Relaxed crystal structures

Pd5AuGe (P4/mmm), relaxed in r2SCAN:
{"group": "P4/mmm", "cell": {"a": 3.989, "c": 6.994}, "sites": [["Pd", "1a", 0, 0, 0], ["Pd", "4i", 0, 0.5, 0.2897], ["Au", "1c", 0.5, 0.5, 0], ["Ge", "1b", 0, 0, 0.5]]}
